Relaxed structures: Zn0.375Cd0.625Se/Zn0.1875Cd0.1875Mg0.625S0.1875Se0.8125 on InP(001)

Each layer is strained to the substrate's lattice, and an alloy is one quasirandom cell.

Bulk Zn0.1875Cd0.1875Mg0.625S0.1875Se0.8125, strained in its (001) plane (3 Cd, 10 Mg, 3 S, 13 Se and 3 Zn atoms), relaxed in r2SCAN+rVV10:
32
Lattice="8.3226 0 0 0 8.3226 0 0 0 11.6457" pbc="T T T"
Zn 4.192 0.036 0.727
Cd 8.297 0.077 0.683
Mg 0.052 4.053 0.745
Mg 4.133 4.108 0.812
Se 2.177 0.029 2.15
S 2.069 4.125 2.145
Se 6.155 0.093 2.227
Se 6.276 4.087 2.208
Mg 2.086 6.176 3.519
Mg 2.024 2.142 3.587
Mg 6.24 6.241 3.588
Zn 6.278 2.106 3.658
S 8.266 2.127 4.946
Se 4.202 2.163 4.982
Se 0.014 6.175 5.025
Se 4.152 6.189 5.047
Cd 4.192 0.046 6.542
Cd 8.309 0.067 6.463
Mg 8.28 4.057 6.488
Mg 4.171 4.151 6.582
Se 2.049 4.133 8
Se 2.061 0.02 8.084
Se 6.249 4.097 8.077
Se 6.279 0.085 8.156
Mg 2.025 2.094 9.549
Mg 2.088 6.226 9.497
Mg 6.237 6.235 9.52
Zn 6.284 2.113 9.553
Se 4.217 2.038 10.934
S 8.263 2.151 10.851
Se 0.007 6.159 10.951
Se 4.163 6.275 11.035

A superlattice of the two layers (19 Cd, 15 Mg, 5 S, 43 Se and 14 Zn atoms), relaxed in r2SCAN:
96
Lattice="8.3226 0 0 0 8.3226 0 0 0 35.504" pbc="T T T"
Zn 8.302 0.132 0.668
Cd 8.298 4.059 0.685
Cd 4.145 0.054 0.768
Cd 4.168 4.1 0.806
Se 6.368 0.143 2.201
Se 1.922 0.156 2.195
Se 2.038 4.04 2.342
Se 6.27 4.05 2.368
Cd 2.01 6.305 3.694
Cd 6.3 6.311 3.721
Zn 2.025 2.05 3.771
Zn 6.28 2.045 3.773
Se 4.153 1.961 5.074
Se 8.316 2.078 5.216
Se 4.148 6.355 5.227
Se 0.002 6.246 5.385
Zn 4.155 0.034 6.617
Zn 8.322 0.037 6.644
Zn 0 4.127 6.648
Cd 4.157 4.117 6.633
Se 2.079 0.019 7.977
Se 6.237 0.018 7.972
Se 1.96 4.163 8.112
Se 6.359 4.164 8.107
Cd 2.021 2.04 9.665
Cd 6.305 2.041 9.66
Cd 2.022 6.303 9.672
Cd 6.303 6.303 9.668
Se 4.165 2.074 11.171
Se 4.164 6.255 11.216
Se 0.001 1.965 11.357
Se 0 6.373 11.4
Cd 4.175 0.029 12.821
Cd 4.166 4.139 12.783
Zn 0.004 0.035 12.872
Cd 0.01 4.147 12.854
Se 1.999 0.098 14.324
Se 6.342 0.095 14.341
Se 2.121 4.072 14.435
Se 6.216 4.061 14.428
Zn 2.098 2.047 15.828
Zn 6.236 2.054 15.841
Cd 2.12 6.287 15.877
Cd 6.229 6.265 15.876
Se 4.16 2.001 17.239
Se 0.015 2.135 17.166
Se 0.013 6.178 17.43
Se 4.177 6.31 17.53
Cd 0.003 0.078 18.81
Zn 4.182 0.087 18.817
Mg 0.067 4.078 18.839
Mg 4.109 4.072 18.814
S 2.089 4.114 20.224
Se 6.248 4.067 20.244
Se 2.197 0.04 20.277
Se 6.152 0.103 20.311
Mg 2.113 6.159 21.602
Mg 6.224 6.222 21.643
Zn 6.281 2.113 21.74
Mg 2.029 2.157 21.699
S 8.265 2.141 23.039
Se 4.209 2.152 23.074
Se 0.01 6.172 23.075
Se 4.164 6.166 23.136
Cd 8.298 0.057 24.535
Cd 4.191 0.028 24.624
Mg 8.29 4.076 24.57
Mg 4.186 4.127 24.666
Se 2.06 4.125 26.068
Se 2.056 0.01 26.163
Se 6.274 0.071 26.246
Se 6.258 4.088 26.151
Mg 2.031 2.092 27.616
Zn 6.282 2.11 27.639
Mg 2.109 6.208 27.561
Mg 6.23 6.212 27.596
S 8.269 2.159 28.926
Se 4.212 2.061 29.028
Se 0.016 6.136 28.997
Se 4.164 6.253 29.115
Zn 4.185 0.031 30.434
Cd 8.3 0.057 30.367
Mg 0.037 4.061 30.47
Mg 4.127 4.119 30.586
Se 2.167 0.015 31.848
Se 6.161 0.05 31.914
S 2.036 4.128 31.905
Se 6.294 4.091 31.982
Mg 1.998 2.11 33.305
Mg 2.051 6.191 33.259
Zn 6.312 2.046 33.357
Mg 6.254 6.254 33.366
Se 4.201 2.096 34.62
S 8.266 1.972 34.689
Se 4.125 6.22 34.753
Se 0.019 6.356 34.833
